Relaxed structures: amorphous SiO2/HfO2 with an oxide layer of 75% Ra and 25% Ce

Each slab has the added oxide between SiO2 below and HfO2 above. Learned potentials melted, quenched and relaxed it. DFT then relaxed only its middle, for up to 12 steps.

A slab (Ce2Hf24O106Ra6Si24), relaxed in r2SCAN:
162
Lattice="10.5 0 0 0 10.5 0 0 0 30" pbc="T T F"
O 6.786 10.088 5.307
O 1.712 0.873 5.435
O 9.535 0.22 5.512
O 4.285 0.281 5.5
O 4.627 8.132 5.566
O 4.343 5.45 5.814
O 7.779 2.079 5.866
O 3.583 2.873 5.859
O 2.183 6.984 5.882
Si 5.308 9.598 5.918
Si 8.001 0.454 6.045
Si 3.167 1.306 6.068
Si 0.483 0.132 6.247
O 9.868 6.897 6.191
Si 3.774 6.914 6.278
O 8.024 4.979 6.458
O 0.832 9.074 6.52
Si 4.42 4.039 6.642
Si 0.841 7.464 6.669
Si 7.532 3.424 6.79
O 5.934 3.531 6.848
Si 8.569 6.41 7.081
O 7.524 7.674 7.322
O 5.565 9.463 7.515
O 7.997 10.326 7.574
O 0.487 0.898 7.694
O 3.092 1.121 7.673
O 3.866 6.94 7.922
O 8.294 2.97 8.142
Si 7.041 9.083 8.076
O 3.903 4.361 8.156
O 1.005 6.893 8.193
Si 1.804 0.98 8.638
O 9.058 6.115 8.591
Si 3.947 5.738 9.029
Si 10.322 6.837 9.311
O 1.857 10.019 9.385
O 1.99 2.16 9.702
O 5.44 5.516 9.674
O 10.164 8.404 9.713
O 6.916 9.039 9.668
Si 8.183 2.821 9.765
O 6.623 3.099 10.154
O 2.951 6.122 10.224
O 8.678 1.372 10.265
Si 0.888 9.24 10.421
O 9.03 3.913 10.61
Si 5.563 4.204 10.63
O 0.043 5.995 10.675
O 4.121 3.497 10.8
Si 2.895 2.45 11.017
O 1.716 8.185 11.34
Si 6.837 9.273 11.274
O 0.21 10.401 11.314
Si 9.223 0.575 11.606
Si 9.548 5.083 11.575
O 3.464 1.118 11.72
Si 2.701 6.907 11.652
O 8.279 9.757 11.793
O 5.766 10.383 11.785
O 1.803 3.166 11.938
O 6.571 7.789 11.885
O 5.969 4.923 12.044
O 8.327 5.913 12.232
Si 6.772 6.322 12.52
O 3.97 7.421 12.453
O 2.126 5.723 12.62
Si 4.742 0.79 12.747
O 9.391 1.417 12.915
O 10.348 4.514 12.883
Si 1.464 4.315 12.997
O 5.259 2.201 13.375
O 4.205 10.305 13.913
O 6.271 6.331 14.034
Ra 1.032 0.044 14.157
Ce 4.621 4.476 14.29
O 2.143 3.768 14.363
Ra 8.203 3.242 14.461
Ce 4.588 8.139 14.512
O 0.976 7.748 15.04
O 3.742 6.111 15.317
O 10.399 2.357 15.804
O 5.656 4.073 15.878
O 5.952 8.392 16.028
O 7.729 1.282 16.162
Hf 1.636 3.217 16.278
O 3.346 8.601 16.329
O 2.301 1.132 16.402
O 8.386 5.124 16.366
Hf 1.944 6.843 16.423
Ra 8.806 7.776 16.384
Ra 5.129 1.246 16.745
O 1.093 5.06 16.691
O 10.419 10.174 16.663
Hf 9.29 1.261 17.207
O 3.435 3.543 17.223
Hf 1.83 9.899 17.457
Hf 4.818 4.851 17.876
O 1.137 7.976 17.863
Hf 4.997 8.281 17.861
O 6.297 6.344 18.105
O 9.37 3.1 18.246
Hf 8.164 4.666 18.151
O 3.597 6.559 18.167
O 6.423 9.602 18.369
O 3.787 9.851 18.421
O 6.368 3.529 18.529
O 8.804 0.333 19.019
O 8.718 6.483 18.99
O 1.454 0.033 19.262
O 4.62 4.782 19.934
O 5.185 1.204 20.026
O 5.21 7.755 19.964
Hf 7.135 10.497 19.977
Hf 7.01 6.844 20.08
Ra 10.452 8.284 20.246
Hf 3.315 0.031 20.299
Hf 3.454 6.626 20.305
Ra 10.494 2.27 20.443
Hf 5.844 3.168 20.521
O 7.483 1.879 20.843
O 7.221 4.964 20.768
O 2.647 8.548 20.811
O 7.686 8.662 20.783
O 2.536 1.675 20.922
O 2.141 5.377 20.872
O 3.847 3.388 22.472
O 9.098 3.384 22.468
O 3.847 6.887 22.47
O 9.096 6.883 22.469
O 3.847 10.385 22.471
O 9.096 10.383 22.469
O 1.318 3.384 22.667
O 6.569 3.384 22.666
O 1.319 6.886 22.666
O 6.568 6.884 22.664
O 1.319 10.386 22.666
O 6.567 10.384 22.664
Hf 2.431 1.635 22.955
Hf 7.681 1.634 22.951
Hf 2.431 5.137 22.955
Hf 7.682 5.134 22.951
Hf 2.433 8.636 22.954
Hf 7.681 8.635 22.951
Hf 5.096 3.384 24.056
Hf 10.344 3.384 24.055
Hf 5.095 6.883 24.055
Hf 10.344 6.883 24.054
Hf 5.095 10.383 24.055
Hf 10.345 10.383 24.055
O 3.797 1.637 24.429
O 9.047 1.637 24.426
O 3.797 5.141 24.43
O 9.047 5.136 24.427
O 3.798 8.637 24.43
O 9.047 8.635 24.426
O 0.989 1.633 24.478
O 6.24 1.634 24.477
O 0.988 5.134 24.477
O 6.24 5.133 24.477
O 0.989 8.634 24.478
O 6.241 8.633 24.474

A slab (Ce2Hf24O106Ra6Si24), relaxed in r2SCAN:
162
Lattice="10.5 0 0 0 10.5 0 0 0 30" pbc="T T F"
O 10.209 9.089 5.385
O 5.078 9.391 5.45
O 7.659 10.104 5.375
O 9.969 1.146 5.473
O 5.818 1.536 5.49
O 4.571 6.675 5.566
O 2.568 8.235 5.585
O 1.618 2.688 5.736
O 4.926 4.071 5.937
Si 9.177 10.267 5.906
Si 6.171 0 5.951
O 2.42 5.132 5.977
Si 4.148 8.184 6.04
O 7.561 3.459 6.125
Si 1.2 8.951 6.099
O 1.77 10.483 6.111
Si 0.911 1.338 6.242
Si 6.017 2.934 6.329
Si 4.015 5.354 6.354
Si 1.333 4.062 6.57
O 10.188 4.301 6.577
Si 8.727 3.839 7.214
O 0.701 8.116 7.403
O 9.097 10.41 7.546
O 6.209 0.022 7.581
O 4.386 8.223 7.662
O 0.667 1.459 7.841
O 5.759 2.565 7.9
O 4.184 5.686 7.963
O 1.819 3.884 8.092
O 8.077 5.046 8.075
O 8.884 2.545 8.187
Si 9.695 1.157 8.431
Si 5.887 1.155 8.691
Si 4.749 7.035 8.723
O 6.361 6.863 8.933
Si 0.97 7.788 8.938
O 1.265 6.2 9.082
O 4.489 0.806 9.445
Si 7.368 5.716 9.395
Si 1.701 4.697 9.459
O 10.114 8.18 9.714
O 7.057 1.054 9.804
O 2.107 8.526 9.849
O 9.652 0.773 9.985
O 6.455 4.603 10.152
O 4.299 7.311 10.215
O 3.104 4.671 10.294
O 8.32 6.516 10.433
O 0.656 3.971 10.464
Si 8.23 0.437 10.726
Si 8.995 7.945 10.861
O 8.086 9.329 10.872
Si 3.065 7.929 11.022
Ce 3.756 1.062 11.416
O 5.194 2.607 11.507
Si 5.975 4.006 11.573
O 1.746 1.866 11.841
Si 3.224 5.144 11.845
Si 0.97 3.283 11.918
O 2.651 6.678 11.992
O 3.471 9.163 11.967
O 8.221 1.285 12.112
O 4.798 4.992 12.29
O 9.561 7.768 12.334
O 7.365 3.864 12.403
O 10.037 3.187 12.649
O 2.111 4.267 12.685
Si 8.47 2.735 12.9
O 4.333 0.408 13.428
O 5.683 8.525 13.486
Si 4.273 9.215 13.529
Si 9.649 7.748 13.992
O 8.205 2.498 14.421
O 0.458 8.562 14.436
O 9.662 6.234 14.557
O 8.419 8.514 14.732
O 3.296 8.784 14.69
Ra 7.004 0.185 14.834
Ra 1.556 0.276 14.983
Ra 6.906 6.409 15.126
Ra 1.855 6.553 15.347
O 9.617 0.325 16.239
Ra 9.359 3.191 16.619
Ra 4.15 2.876 16.794
O 1.487 4.482 17.001
Ce 9.537 8.97 16.983
O 6.366 1.231 17.11
O 6.787 4.605 17.12
O 2.119 1.375 17.304
O 1.061 8.166 17.27
O 7.627 7.761 17.366
O 8.087 9.947 18.809
O 8.016 2.804 18.927
Hf 1.372 4.646 18.904
Hf 6.764 1.077 19.003
O 0.23 2.803 18.997
O 5.446 2.829 19.026
Hf 6.668 4.47 19.022
O 0.096 6.365 18.954
O 2.712 9.73 19.001
O 5.49 9.8 19
O 0.182 9.899 19.014
Hf 1.552 1.002 19.123
O 5.753 6.419 19.064
Hf 6.794 8.251 19.096
O 2.744 6.225 19.226
Hf 1.572 8.061 19.287
O 2.875 3.435 19.389
O 8.22 4.862 20.31
O 8.299 7.991 20.42
Hf 9.391 2.814 20.499
Hf 4.326 6.513 20.534
Hf 4.116 9.841 20.506
Hf 9.353 9.942 20.532
O 2.987 1.105 20.598
Hf 4.233 2.721 20.623
Hf 9.523 6.348 20.607
O 8.231 1.103 20.726
O 3.056 8.105 20.823
O 0.235 1.114 20.989
O 5.514 1.081 20.958
O 0.275 4.606 20.995
O 5.229 4.617 20.955
O 0.312 8.118 20.988
O 5.562 8.136 20.999
O 4.346 2.866 22.664
O 9.595 2.863 22.66
O 4.349 6.364 22.663
O 9.6 6.366 22.662
O 4.349 9.867 22.664
O 9.598 9.868 22.662
O 1.624 2.865 22.861
O 6.874 2.864 22.859
O 1.627 6.364 22.86
O 6.877 6.365 22.857
O 1.627 9.865 22.86
O 6.875 9.865 22.866
Hf 0.513 1.114 23.145
Hf 5.763 1.115 23.149
Hf 0.513 4.615 23.146
Hf 5.763 4.614 23.146
Hf 0.515 8.114 23.146
Hf 5.764 8.114 23.148
Hf 8.35 2.863 24.247
Hf 3.101 6.363 24.25
Hf 8.35 6.363 24.247
Hf 3.1 9.865 24.249
Hf 3.098 2.864 24.251
Hf 8.353 9.864 24.25
O 4.397 1.116 24.622
O 9.648 1.115 24.619
O 4.396 4.613 24.62
O 9.646 4.614 24.617
O 4.397 8.113 24.62
O 9.648 8.116 24.618
O 1.955 1.115 24.672
O 7.207 1.116 24.675
O 1.954 4.615 24.675
O 7.205 4.615 24.67
O 1.957 8.115 24.672
O 7.206 8.112 24.674

A slab (Ce2Hf24O106Ra6Si24), relaxed in r2SCAN:
162
Lattice="10.5 0 0 0 10.5 0 0 0 30" pbc="T T F"
O 7.376 3.233 5.085
O 6.539 0.26 5.493
Si 7.037 1.801 5.87
O 9.09 5.178 5.985
O 6.461 5.6 6.039
Si 7.638 4.477 6.126
O 8.537 1.467 6.398
O 4.227 7.091 6.499
O 10.352 9.984 6.455
O 5.668 2.308 6.61
O 6.605 8.215 6.558
O 0.634 2.072 6.678
O 10.481 7.232 6.713
Si 6.073 9.755 6.71
O 4.453 9.65 6.847
Si 5.798 6.813 6.868
Si 9.944 0.983 6.985
O 2.06 8.692 6.98
O 3.15 3.108 7.075
O 0.946 4.693 7.087
Si 10.15 5.696 7.111
Si 0.469 8.68 7.23
Si 3.575 8.362 7.317
Si 1.544 3.213 7.416
O 7.687 3.846 7.624
Si 4.573 2.698 7.736
O 6.627 10.364 8.125
O 5.784 6.479 8.475
O 9.738 0.863 8.585
O 9.519 5.755 8.604
O 4.537 1.378 8.692
O 5.279 3.87 8.65
O 0.088 8.867 8.812
O 3.736 7.984 8.906
O 1.504 2.949 9.004
Si 6.876 3.673 9.008
Si 5.978 0.838 9.257
O 6.994 2.12 9.49
Si 10.399 10.27 9.577
Si 4.809 7.047 9.687
O 1.352 0.366 9.912
O 7.46 4.788 10.039
Si 8.976 5.548 10.11
Si 1.698 1.919 10.274
O 3.825 6.032 10.532
O 8.912 7.099 10.642
O 5.548 0.352 10.74
O 5.743 7.847 10.746
O 3.229 1.861 10.786
O 9.464 9.842 10.813
O 9.67 4.617 11.194
O 0.76 2.351 11.48
Si 9.181 8.42 11.541
Si 4.304 0.987 11.614
Si 3.145 6.042 12.014
Si 6.415 7.832 12.245
O 1.5 6.096 12.289
O 7.813 8.647 12.343
O 3.591 10.184 12.28
O 10.43 8.236 12.588
O 4.871 2.122 12.652
O 3.515 4.597 12.664
O 6.556 6.319 12.75
O 3.562 7.426 12.716
Ce 0.741 3.797 13.05
Ce 7.92 4.472 12.99
Si 0.397 6.864 13.326
O 5.568 8.733 13.325
Si 3.949 8.935 13.272
Si 3.944 3.188 13.526
O 9.703 5.823 13.5
O 9.488 3.019 13.726
O 2.508 2.505 13.826
O 3.298 9.178 14.67
O 4.732 3.66 14.797
O 7.396 4.54 14.805
O 1.003 7.178 14.801
Ra 1.361 0.478 15.164
Ra 5.256 6.175 15.238
O 1.056 4.525 15.277
Si 1.19 5.982 16.025
O 2.683 6.144 16.615
Ra 9.097 3.522 16.653
Ra 8.711 8.429 16.717
Ra 3.301 3.396 17.031
O 10.085 0.785 17.084
O 10.452 6.189 17.066
O 3.11 0.81 17.194
O 6.782 6.681 17.178
Ra 3.429 8.742 17.209
O 1.448 2.095 18.939
O 8.3 2.099 18.903
O 4.856 4.821 18.943
O 5.04 2.087 18.97
O 8.521 4.838 18.964
O 1.555 7.339 19.038
O 4.816 7.323 19.024
O 8.635 7.355 18.993
O 1.478 10.026 19.017
O 8.337 10.027 18.982
Hf 10.222 0.854 19.079
O 1.542 4.787 19.063
Hf 6.725 6.219 19.11
O 5.022 10.055 19.053
Hf 3.185 0.892 19.273
Hf 10.304 6.142 19.329
Hf 6.691 0.903 19.485
Hf 3.193 6.128 19.525
Hf 4.997 3.507 20.539
Hf 8.431 3.5 20.519
O 10.142 2.347 20.628
Hf 1.403 3.414 20.555
O 6.739 7.629 20.616
Hf 1.456 8.748 20.59
Hf 4.971 8.714 20.591
Hf 8.518 8.732 20.562
O 3.217 2.397 20.696
O 10.263 7.567 20.822
O 6.71 2.332 20.898
O 6.694 4.875 20.907
O 3.211 7.598 20.927
O 10.189 10.117 20.926
O 10.222 4.869 20.977
O 3.22 10.134 20.977
O 3.258 4.875 21.064
O 6.722 10.12 21.055
O 1.469 3.729 22.684
O 4.963 3.73 22.683
O 8.466 3.735 22.678
O 1.464 8.981 22.681
O 4.972 8.982 22.679
O 8.463 8.983 22.681
O 1.465 1.006 22.881
O 4.969 1.006 22.874
O 8.467 1.011 22.865
O 1.469 6.255 22.876
O 4.966 6.257 22.872
O 8.466 6.258 22.873
Hf 3.217 5.141 23.168
Hf 6.715 5.142 23.163
Hf 10.216 5.144 23.164
Hf 3.216 10.393 23.164
Hf 6.718 10.39 23.163
Hf 10.214 10.393 23.164
Hf 1.466 2.479 24.268
Hf 4.968 2.475 24.265
Hf 8.466 2.477 24.26
Hf 1.466 7.727 24.264
Hf 4.968 7.727 24.263
Hf 8.465 7.727 24.265
O 3.216 3.769 24.642
O 6.715 3.768 24.634
O 10.215 3.77 24.635
O 3.216 9.02 24.632
O 6.716 9.019 24.639
O 10.211 9.02 24.636
O 3.218 1.328 24.691
O 6.721 1.326 24.688
O 10.211 1.329 24.691
O 3.218 6.579 24.692
O 6.715 6.576 24.691
O 10.216 6.579 24.69

A slab (Ce2Hf24O106Ra6Si24), relaxed in r2SCAN:
162
Lattice="10.5 0 0 0 10.5 0 0 0 30" pbc="T T F"
O 6.931 1.698 5.176
O 6.355 4.455 5.406
O 7.755 9.486 5.4
O 8.863 3.273 5.525
O 6.727 7.056 5.675
Si 7.271 3.165 5.82
O 9.401 7.14 5.763
Si 6.895 0.259 5.978
O 0.881 2.665 6.013
O 5.298 10.439 5.98
O 4.234 6.1 6.09
Si 8.002 7.991 6.062
Si 5.842 5.8 6.221
O 1.516 6.285 6.229
O 3.029 1.208 6.598
O 3.01 3.944 6.62
Si 10.006 3.238 6.662
Si 2.876 5.554 6.814
Si 10.464 6.344 6.769
Si 2.219 2.569 6.932
O 10.113 4.796 7.108
Si 4.367 0.51 7.183
O 7.133 3.147 7.433
O 7.339 0.576 7.536
O 8.03 8.326 7.646
O 6.109 5.636 7.808
O 9.803 2.257 7.981
O 5.075 1.674 8.086
O 4.183 9.731 8.145
O 10.271 7.116 8.193
Si 6.678 1.872 8.303
O 2.779 5.827 8.414
O 1.797 2.549 8.512
O 5.842 8.018 8.817
Si 8.895 7.682 8.851
Si 6.261 6.515 9.13
Si 0.364 2.093 9.201
Si 4.836 9.071 9.435
O 0.43 0.529 9.65
O 7.852 6.593 9.553
O 7.134 1.921 9.832
Si 3.443 5.521 9.865
O 9.29 8.87 9.917
O 5.033 5.932 10.023
O 3.71 8.36 10.293
O 10.493 3.017 10.513
O 3.487 4.011 10.493
O 5.656 9.982 10.472
Si 0.003 9.737 10.601
O 1.204 8.651 10.678
O 2.384 6.261 10.841
Si 2.478 7.833 11.147
Si 6.917 2.205 11.403
O 5.866 3.408 11.532
O 3.626 0.611 11.641
Si 4.375 3.926 11.855
Si 5.077 10.492 11.91
O 8.349 2.535 12.043
Si 9.748 3.399 11.98
O 10.423 10.364 12.086
O 6.28 1.028 12.337
O 9.347 4.922 12.353
Ce 1.775 1.404 12.53
O 4.62 5.362 12.552
O 2.795 7.974 12.718
O 3.557 3.05 12.951
O 0.257 2.836 13.093
O 5.018 9.366 13.085
O 7.146 5.957 13.408
Si 8.721 5.542 13.797
Si 5.601 5.728 13.799
Si 3.982 8.318 13.788
O 9.56 6.785 14.303
O 4.945 7.114 14.329
O 2.2 1.018 14.422
Ra 0.001 9.121 14.57
O 5.431 4.511 14.895
Hf 3.991 3.049 14.977
O 8.648 4.45 14.966
O 3.116 8.851 15.014
Ra 7.609 2.062 15.222
O 4.723 1.449 15.779
O 2.732 3.701 16.171
O 8.849 0.059 16.316
Ce 3.171 10.411 16.497
Ra 0.475 4.932 16.568
O 1.127 10.189 16.819
Ra 6.944 5.486 17.422
O 10.114 2.677 17.473
O 6.814 3.056 17.454
Hf 10.111 0.692 17.693
O 4.106 8.981 17.666
Ra 6.909 9.126 18.317
Ra 3.59 2.945 18.795
O 9.537 9.652 18.955
O 1.35 4.279 19.119
O 4.988 6.599 19.073
O 5.696 1.111 19.153
O 1.218 1.422 19.199
O 1.702 6.884 19.238
O 9.134 6.918 19.206
O 8.818 1.496 19.334
Hf 7.069 2.635 19.359
Hf 3.516 7.997 19.399
O 8.572 4.172 19.559
Hf 10.382 3.057 19.69
O 1.98 9.378 19.701
Hf 0.192 8.22 19.806
O 5.891 4.128 19.893
O 4.683 9.187 20.377
Hf 1.75 5.472 20.831
O 7.223 9.701 20.805
Hf 1.655 0.438 20.917
O 3.438 4.449 20.923
Hf 5.124 5.66 20.893
Hf 8.87 5.748 20.852
Hf 8.846 0.246 20.977
Hf 5.438 0.335 20.99
O 10.494 4.438 21.227
O 3.513 1.281 21.254
O 7.023 6.475 21.325
O 3.435 6.971 21.322
O 0.014 9.618 21.312
O 0.01 1.734 21.396
O 7.088 1.749 21.395
O 0.044 6.961 21.4
O 5.272 5.747 23.049
O 8.774 5.74 23.049
O 1.771 0.496 23.054
O 5.274 0.497 23.053
O 8.769 0.491 23.051
O 1.765 5.745 23.052
O 1.772 3.022 23.242
O 5.271 3.023 23.24
O 8.771 3.017 23.246
O 1.771 8.271 23.243
O 5.271 8.273 23.241
O 8.773 8.268 23.242
Hf 0.021 1.903 23.534
Hf 3.521 1.906 23.535
Hf 7.02 1.903 23.536
Hf 0.02 7.151 23.536
Hf 3.519 7.157 23.532
Hf 7.02 7.155 23.53
Hf 1.77 4.489 24.634
Hf 5.271 4.49 24.631
Hf 8.771 4.488 24.634
Hf 1.771 9.739 24.635
Hf 5.272 9.74 24.634
Hf 8.771 9.737 24.634
O 0.019 0.528 25.006
O 3.521 0.531 25.005
O 7.021 0.53 25.01
O 0.018 5.779 25.01
O 3.519 5.781 25.002
O 7.02 5.782 25.002
O 0.022 3.338 25.06
O 3.522 3.34 25.06
O 7.018 3.341 25.06
O 0.021 8.588 25.062
O 3.522 8.589 25.062
O 7.02 8.589 25.057

A slab (Ce2Hf24O106Ra6Si24), relaxed in r2SCAN:
162
Lattice="10.5 0 0 0 10.5 0 0 0 30" pbc="T T F"
O 0.493 5.216 5.191
O 2.573 7.153 5.379
O 10.473 7.84 5.634
O 10.097 2.412 5.795
Si 1.056 6.641 5.817
O 5.292 7.533 5.899
O 3.752 9.564 5.931
O 7.954 8.522 6.044
Si 0.107 3.94 6.183
Si 3.743 7.962 6.231
O 7.368 5.939 6.259
O 5.491 1.182 6.398
Si 6.806 7.455 6.514
O 10.063 10.273 6.521
Si 9.496 8.738 6.587
O 2.925 1.389 6.67
Si 4.159 0.345 6.823
O 8.011 1.134 6.931
Si 9.605 1.288 6.903
O 1.523 3.655 6.887
O 6.892 3.44 7.051
O 9.396 4.462 7.121
Si 6.64 1.864 7.329
Si 7.82 4.749 7.284
O 1.114 6.364 7.409
Si 2.595 2.684 7.561
O 3.295 7.754 7.796
O 3.906 3.559 7.88
O 6.683 7.696 8.126
O 9.544 8.254 8.148
O 5.128 5.672 8.348
O 10.08 1.79 8.397
O 4.412 10.347 8.36
Si 2.109 6.927 8.541
O 7.615 5.301 8.803
O 6.284 1.548 8.894
O 2.072 2.208 8.997
Si 4.027 4.717 9.001
Si 6.416 6.373 9.011
O 2.695 5.592 9.244
Si 10.233 7.77 9.52
O 1.349 7.987 9.493
Si 5.257 0.503 9.598
Si 0.558 2.176 9.623
O 10.133 6.158 9.745
O 0.002 3.587 10.195
O 4.585 4.209 10.408
O 4.208 1.293 10.548
O 6.116 6.746 10.576
O 5.99 9.943 10.625
O 9.489 8.492 10.746
O 0.543 1.107 10.822
Si 10.442 5.038 10.886
O 6.908 3.27 11.581
O 1.364 5.201 11.647
Si 5.495 3.882 11.713
O 3.426 6.778 11.76
Si 5.031 6.73 11.865
O 9.287 5.317 11.994
Si 3.976 1.427 12.135
Ce 8.455 7.389 12.208
Si 5.954 9.677 12.256
Si 0.908 0.923 12.4
O 5.452 8.131 12.547
O 2.464 1.431 12.624
O 4.478 2.909 12.6
O 5.455 5.327 12.601
Si 2.168 6.163 12.662
O 1.045 9.832 12.681
O 4.852 0.236 12.849
O 7.416 9.622 12.955
O 1.085 7.314 13.102
O 10.451 1.664 13.422
Ra 8.436 3.384 13.687
Si 0.914 8.747 13.873
O 2.7 5.44 13.981
O 7.834 7.064 14.011
O 9.903 8.853 14.476
Ce 4.185 3.964 14.856
O 5.959 3.05 14.989
Hf 7.724 8.924 15.04
O 2.13 8.98 14.979
O 5.829 9.603 15.255
Hf 3.964 9.53 15.866
Ra 0.226 0.868 16.02
O 4.909 5.639 16.034
O 2.798 3.224 16.381
O 9.224 3.028 16.477
O 7.428 7.619 16.569
O 8.398 10.098 16.56
O 3.61 0.682 16.758
Ra 6.599 1.962 17.201
Ra 2.376 6.008 17.182
O 4.299 8.425 17.421
Hf 6.081 6.236 17.506
Hf 9.495 4.262 17.972
O 7.482 4.895 17.962
Hf 2.742 2.094 18.071
Hf 7.941 8.836 18.163
O 10.396 6.045 18.359
O 1.099 3.496 18.463
O 1.182 0.619 18.591
O 4.471 2.88 18.695
O 4.575 6.026 18.852
O 6.632 10.232 18.91
O 6.582 7.632 18.959
Hf 4.946 9.145 19.273
O 9.295 8.274 19.402
O 2.256 7.285 19.608
O 9.262 3.445 19.718
O 3.459 10.302 19.708
Hf 0.372 7.141 20.087
O 2.513 2.165 20.332
Hf 1.625 0.152 20.446
Hf 0.839 3.505 20.477
Hf 4.236 3.235 20.679
O 2.634 4.709 20.687
Ra 7.738 5.798 20.721
Hf 3.786 6.424 20.657
Ra 8.037 1.219 20.828
O 4.94 8.195 20.992
O 0.086 5.38 21.144
O 0.664 8.911 21.109
O 0.253 1.623 21.203
O 5.473 1.834 21.242
O 5.248 5.017 21.226
O 9.192 3.404 22.847
O 9.189 6.903 22.848
O 3.94 3.409 22.857
O 3.939 6.905 22.858
O 3.94 10.405 22.855
O 9.191 10.402 22.851
O 6.47 3.402 23.042
O 6.467 6.899 23.049
O 6.47 10.401 23.041
O 1.221 3.4 23.051
O 1.22 6.903 23.052
O 1.22 10.402 23.054
Hf 0.107 1.651 23.336
Hf 5.355 1.651 23.332
Hf 5.353 5.149 23.34
Hf 0.108 5.152 23.333
Hf 0.106 8.651 23.336
Hf 5.355 8.652 23.335
Hf 2.692 3.401 24.443
Hf 7.943 3.399 24.432
Hf 2.692 6.902 24.444
Hf 7.944 6.898 24.434
Hf 2.694 10.402 24.442
Hf 7.941 10.399 24.433
O 3.99 1.655 24.809
O 9.238 1.654 24.807
O 9.239 5.149 24.804
O 3.99 5.152 24.819
O 9.239 8.648 24.807
O 3.992 8.654 24.813
O 6.797 1.649 24.856
O 1.547 1.652 24.868
O 6.798 5.147 24.862
O 1.547 5.152 24.863
O 1.548 8.652 24.867
O 6.798 8.652 24.857

A slab (Ce2Hf24O106Ra6Si24), relaxed in r2SCAN:
162
Lattice="10.5 0 0 0 10.5 0 0 0 30" pbc="T T F"
O 1.396 0.926 5.301
O 4.021 1.155 5.343
O 2.792 8.955 5.348
O 6.609 2.054 5.497
O 0.823 3.657 5.607
O 9.337 1.757 5.748
Si 2.76 0.124 5.761
O 4.261 6.503 5.798
O 4.731 3.863 5.871
Si 0.438 2.083 5.991
Si 5.057 2.26 6.029
O 1.676 6.366 6.196
Si 2.963 7.455 6.179
O 9.622 5.495 6.408
Si 7.914 2.068 6.502
Si 0.707 5.04 6.545
Si 5.08 5.308 6.596
O 6.716 5.609 6.609
O 8.079 3.522 7.206
Si 8.201 5.135 7.178
O 2.84 0.066 7.381
O 0.707 1.94 7.573
O 5.08 1.998 7.642
O 7.493 1.018 7.692
O 3.342 8.028 7.656
O 5.368 9.921 7.955
O 1.086 4.467 8.057
O 4.499 5.243 8.126
Si 3.788 9.513 8.149
Si 6.01 0.874 8.371
O 8.447 5.785 8.635
Si 0.792 3.009 8.776
O 9.831 3.085 9.452
O 7.326 8.333 9.539
Si 4.498 4.655 9.618
Si 8.368 7.081 9.683
O 9.867 7.744 9.682
O 3.464 9.551 9.729
O 6.314 0.523 9.928
O 4.403 3.051 9.938
O 1.818 2.809 9.991
O 3.181 5.205 10.345
O 5.82 5.261 10.282
O 1.882 7.281 10.584
Si 6.881 9.589 10.569
Si 0.496 8.094 10.787
Si 3.162 2.6 10.915
O 7.757 3.648 10.91
O 1.036 9.627 10.862
Si 9.311 3.253 10.954
O 7.996 6.336 11.126
Si 2.665 9.951 11.069
O 2.956 1.033 11.286
Si 7.011 5.019 11.314
O 8.287 10.01 11.265
Si 2.752 6.249 11.476
O 5.801 9.031 11.606
O 9.554 1.867 11.736
O 10.11 4.502 11.683
O 10.372 7.364 12.135
O 4.005 6.71 12.346
Si 8.781 0.527 12.43
O 3.332 3.302 12.366
Si 0.115 5.786 12.529
O 3.102 9.287 12.465
O 1.724 5.615 12.613
O 6.584 4.963 12.86
O 7.499 1.228 13.168
Hf 4.784 8.39 13.218
O 9.864 10.374 13.373
Ra 1.137 1.871 13.645
O 9.874 5.815 13.97
O 6.859 8.505 14.027
Ce 4.261 4.369 14.238
Ce 7.413 6.642 14.157
O 9.406 3.289 14.464
O 5.243 6.58 14.591
Hf 7.658 2.325 14.767
O 4.223 9.039 15.049
Ra 0.511 8.636 15.11
O 5.872 3.212 15.155
Si 9.641 4.704 15.237
O 2.952 3.157 15.386
O 8.156 5.215 15.662
O 3.142 5.679 15.829
O 0.702 0.654 15.961
O 8.296 1.042 15.989
O 0.449 4.799 16.088
Hf 4.045 7.405 16.285
Ra 3.24 0.826 16.793
O 9.363 7.941 16.929
Hf 2.208 4.292 17.091
Ra 7.033 9.378 17.097
O 2.489 8.35 17.161
Hf 9.989 1.332 17.399
O 5.463 7.1 17.505
O 8.959 3.108 17.564
Ra 6.67 4.521 17.842
O 1.062 2.74 17.89
O 3.874 4.066 18.223
O 8.605 0.329 18.497
O 9.078 5.759 18.472
Si 9.331 7.398 18.487
O 1.082 0.155 18.71
O 1.311 5.211 18.656
O 4.133 9.836 18.811
Hf 10.118 4.082 18.943
Hf 2.175 8.886 19.083
O 8.076 8.095 19.209
O 0.318 7.68 19.275
O 5.44 2.032 19.509
O 9.85 2.159 20.042
Hf 4.269 3.664 20.137
O 2.858 7.406 20.145
Hf 4.543 0.524 20.365
Hf 8.356 0.609 20.388
O 2.957 2.03 20.391
Ra 5.777 7.356 20.361
Hf 1.127 1.136 20.473
Hf 1.332 6.149 20.467
O 5.909 4.649 20.649
O 10.193 4.846 20.811
O 6.415 10.224 20.84
O 2.776 4.779 20.939
O 2.605 10.066 20.886
O 9.947 10.196 20.95
O 1.079 0.864 22.546
O 4.588 0.864 22.548
O 8.078 0.865 22.549
O 1.083 6.115 22.546
O 4.586 6.113 22.547
O 8.08 6.115 22.547
O 1.083 3.584 22.735
O 4.585 3.583 22.737
O 8.087 3.584 22.739
O 1.079 8.835 22.749
O 4.582 8.835 22.746
O 8.077 8.834 22.747
Hf 2.834 4.698 23.024
Hf 6.335 4.701 23.024
Hf 9.834 4.699 23.025
Hf 2.83 9.946 23.03
Hf 9.827 9.947 23.032
Hf 6.33 9.951 23.035
Hf 1.081 2.111 24.129
Hf 4.583 2.112 24.131
Hf 8.083 2.113 24.133
Hf 1.079 7.358 24.135
Hf 4.581 7.359 24.135
Hf 8.077 7.359 24.136
O 2.831 0.812 24.502
O 6.331 0.816 24.511
O 9.828 0.813 24.505
O 2.832 3.254 24.548
O 6.333 3.259 24.55
O 2.83 6.059 24.502
O 6.332 6.061 24.506
O 9.831 6.061 24.503
O 9.835 3.257 24.555
O 2.83 8.502 24.558
O 6.328 8.506 24.564
O 9.826 8.503 24.559
